La2Al2S (R-3m)

This crystal was built from La2Al2Se (R-3m; itself a constructed crystal) by replacing Se by S.

r2SCAN: meta-GGA DFT (our DFT code), gave the structure
HSE06: hybrid DFT (our DFT code), relaxed for itself

Computing times, on virtual CPUs of a shared AMD EPYC server
Method | k-points | One run
r2SCAN (our DFT code) | 10×10×10 | 58 s on 1 CPU
mBEEF (VASP) | 10×10×10 | not given
HSE06 (our DFT code) | 8×8×8 | 31 s on 6 CPUs
One run is the wall time to compute the 5-atom cell from scratch, at fixed geometry with those k-points, plus any analysis of its bands, orbitals and charges, which differs between methods.

The formation energy's elemental references include the S8 molecule. The plasma energy is the unscreened one, from the bands' slopes on the Fermi surface, which was sampled on a fine grid of its own, and not on the k-mesh. It is not the plasmon's energy, which is shifted by transitions between bands. Among metals that have been measured, Drude fits to optical data mostly come within 10% of such values for simple and noble metals. They are up to about 40% lower for transition metals and their compounds, and lower still for strongly correlated ones. The mean over directions is a root mean square. The resistivity is only the part that phonons cause in a perfect, ordered crystal, by the Boltzmann equation with harmonic phonons and no thermal expansion. In tests, half of 74 compounds measured 1.1 to 2 times r2SCAN's value, or 1.2 to 2.1 times PBEsol's, in part from their defects. A quarter measured more, carbides often several times as much, and a few about a third less than was computed. The mean over directions is the inverse of the mean conductivity, and is near a polycrystal's value. HSE06 tends to make a metal's bands too wide and its moments too large, so a GGA is often nearer to measurement.

The crystal is trigonal (R-3m). Its primitive cell in fractional coordinates:
a, b, c = 4.351, 4.351, 8.255 Å; α, β, γ = 105.28°, 90°, 120°
Al 0.8273 0.6546 0.4819
Al 0.1727 0.3454 0.5181
S 0 0 0
La 0.596 0.1919 0.7879
La 0.404 0.8081 0.2121

Formation energy (eV/atom): r2SCAN gives −1.290, HSE06 gives −1.284
Volume per atom (Å³): r2SCAN gives 25.78, HSE06 gives 25.44
Resistivity from phonons at 300 K (mean over directions), in μΩ cm: r2SCAN gives 59.8
Drude plasma energy (mean over directions), in eV: r2SCAN gives 2.66

It has no band gap in r2SCAN. It has none in HSE06 either. PBEsol in our DFT code disagrees on the resistivity from phonons at 300 K (mean over directions), giving 34.9 μΩ cm.

At 0 K, r2SCAN finds no imaginary vibration in a supercell of 320 atoms.